Relaxed surfaces of AgCuCdSnSe4 (I-4)

Miller indices refer to the conventional cell with roughly a = 5.9 Å, c = 12.4 Å. A slab's termination, or an adsorbate's site, needn't be the most stable one. Unless it was free, the lattice is the bulk crystal's, which may come from another functional.

A (121) slab (5 Ag, 5 Cd, 5 Cu, 20 Se and 5 Sn atoms), relaxed in r2SCAN+rVV10 with the first 15 atoms held:
40
Lattice="7.2734 0 0 -0.3489 10.9515 0 0 0 26.7951" pbc="T T F"
Se 4.785 5.42 11.136
Ag 2.308 4.672 11.362
Se 3.327 9.476 11.645
Sn 0.98 8.578 11.996
Se 2.489 2.245 12.266
Cd 0 1.533 12.629
Se 0.94 6.222 12.935
Cu 5.945 5.439 13.262
Se -0.18 10.093 13.669
Ag 4.616 9.345 13.895
Se 5.984 3.197 14.178
Sn 3.637 2.299 14.529
Se 4.797 6.917 14.8
Cd 2.308 6.205 15.162
Se 3.248 10.894 15.468
Se 4.354 4.708 7.349
Se 3.56 6.996 7.703
Se 2.878 0.474 8.225
Cd 2.498 2.922 8.253
Cu 1.539 7.048 8.803
Se 0.895 4.78 9.022
Ag 0.655 0.418 9.41
Sn 5.834 3.899 9.453
Se -0.051 8.598 9.626
Cd 4.65 7.813 10.021
Se 5.807 1.471 10.333
Cu 3.373 0.72 10.547
Cu 0.957 10.219 15.854
Se 2.346 3.784 16.176
Ag 6.902 3.426 16.643
Se 0.855 7.901 16.576
Se 0.166 0.88 17.171
Sn 5.776 6.945 17.206
Cd 5.045 0.056 17.771
Cu 4.003 3.519 17.851
Ag 2.519 8.403 18.349
Se 5.831 4.789 18.504
Se 4.918 8.619 18.955
Sn 1.368 10.919 19.07
Se 3.641 1.684 19.299

A (121) slab (7 Ag, 7 Cd, 7 Cu, 28 Se and 7 Sn atoms), relaxed in r2SCAN+rVV10 with the first 20 atoms held:
56
Lattice="7.2734 0 0 -0.3489 10.9515 0 0 0 31.8615" pbc="T T F"
Se 0.94 6.222 12.935
Cu 5.945 5.439 13.262
Se -0.18 10.093 13.669
Ag 4.616 9.345 13.895
Se 5.984 3.197 14.178
Sn 3.637 2.299 14.529
Se 4.797 6.917 14.8
Cd 2.308 6.205 15.162
Se 3.248 10.894 15.468
Cu 0.98 10.111 15.795
Se 2.477 3.814 16.202
Ag 0 3.066 16.429
Se 1.019 7.869 16.711
Sn 5.945 6.972 17.062
Se 0.18 0.638 17.333
Cd 4.616 10.878 17.695
Se 5.905 4.615 18.001
Cu 3.637 3.832 18.328
Se 4.785 8.486 18.735
Ag 2.308 7.738 18.962
Se 4.181 4.634 7.491
Se 3.518 6.952 7.785
Se 2.8 0.486 8.161
Cd 2.259 2.897 8.425
Se 0.607 4.851 8.792
Cu 1.505 7.047 8.89
Ag 0.581 0.458 9.363
Sn 5.632 3.996 9.629
Se -0.071 8.627 9.656
Cd 4.695 7.743 10.062
Se 5.728 1.51 10.28
Cu 3.299 0.737 10.477
Ag 1.965 4.66 11.056
Se 4.544 5.457 11.377
Se 3.401 9.513 11.549
Sn 1.035 8.602 11.987
Se 2.452 2.265 12.168
Cd 7.207 1.527 12.535
Se 3.685 1.62 19.279
Sn 1.313 0.669 19.645
Se 2.507 5.299 19.92
Cd 0.033 4.531 20.256
Se 0.969 9.243 20.599
Cu 5.936 8.582 20.92
Se 0.025 2.137 21.301
Se 5.843 6.26 21.647
Ag 4.563 1.785 21.753
Sn 3.499 5.32 22.32
Se 4.801 10.195 22.254
Cd 2.421 9.38 22.899
Cu 1.705 1.889 22.958
Ag 0.237 6.779 23.413
Se 3.527 3.163 23.621
Se 2.626 6.985 24.071
Sn 6.351 9.281 24.15
Se 1.344 0.052 24.407

A (100) slab (6 Ag, 6 Cd, 6 Cu, 24 Se and 6 Sn atoms), relaxed in r2SCAN+rVV10 with the first 20 atoms held:
48
Lattice="5.7945 0 0 0 12.0191 0 0 0 31.6996" pbc="T T F"
Se 1.491 1.608 12.896
Se 4.289 4.402 12.911
Se 1.407 7.618 13.009
Se 4.403 10.411 12.995
Cd 2.897 0 14.401
Sn 0 3.005 14.401
Ag 2.897 6.01 14.401
Cu 0 9.014 14.401
Se 4.388 7.618 15.793
Se 1.392 10.411 15.808
Se 4.304 1.608 15.907
Se 1.505 4.402 15.892
Ag 0 0 17.298
Cu 2.897 3.005 17.298
Cd 0 6.01 17.298
Sn 2.897 9.014 17.298
Se 1.491 1.608 18.69
Se 4.289 4.402 18.705
Se 1.407 7.618 18.804
Se 4.403 10.411 18.789
Se 1.993 8.619 6.867
Se 4.121 9.847 7.005
Cu 0.228 9.108 8.463
Ag 2.259 6.873 8.657
Cd 3.647 11.51 8.865
Sn 1.065 2.207 9.206
Se 4.268 1.813 9.901
Se 4.521 7.665 9.931
Se 1.717 4.65 9.953
Se 1.44 10.574 10.064
Ag 5.59 0.129 11.424
Cu 2.822 3.057 11.448
Cd 0.016 5.957 11.45
Sn 2.916 8.978 11.464
Sn 5.775 2.968 20.235
Cd 2.881 11.966 20.25
Ag 3.102 6.139 20.276
Cu 0.076 9.067 20.252
Se 1.457 4.564 21.635
Se 1.18 10.659 21.747
Se 4.171 1.656 21.769
Se 4.424 7.823 21.799
Sn 1.832 8.217 22.493
Cd 5.045 5.501 22.834
Ag 0.639 0.863 23.043
Cu 2.67 3.099 23.237
Se 4.571 3.837 24.695
Se 0.904 2.61 24.833
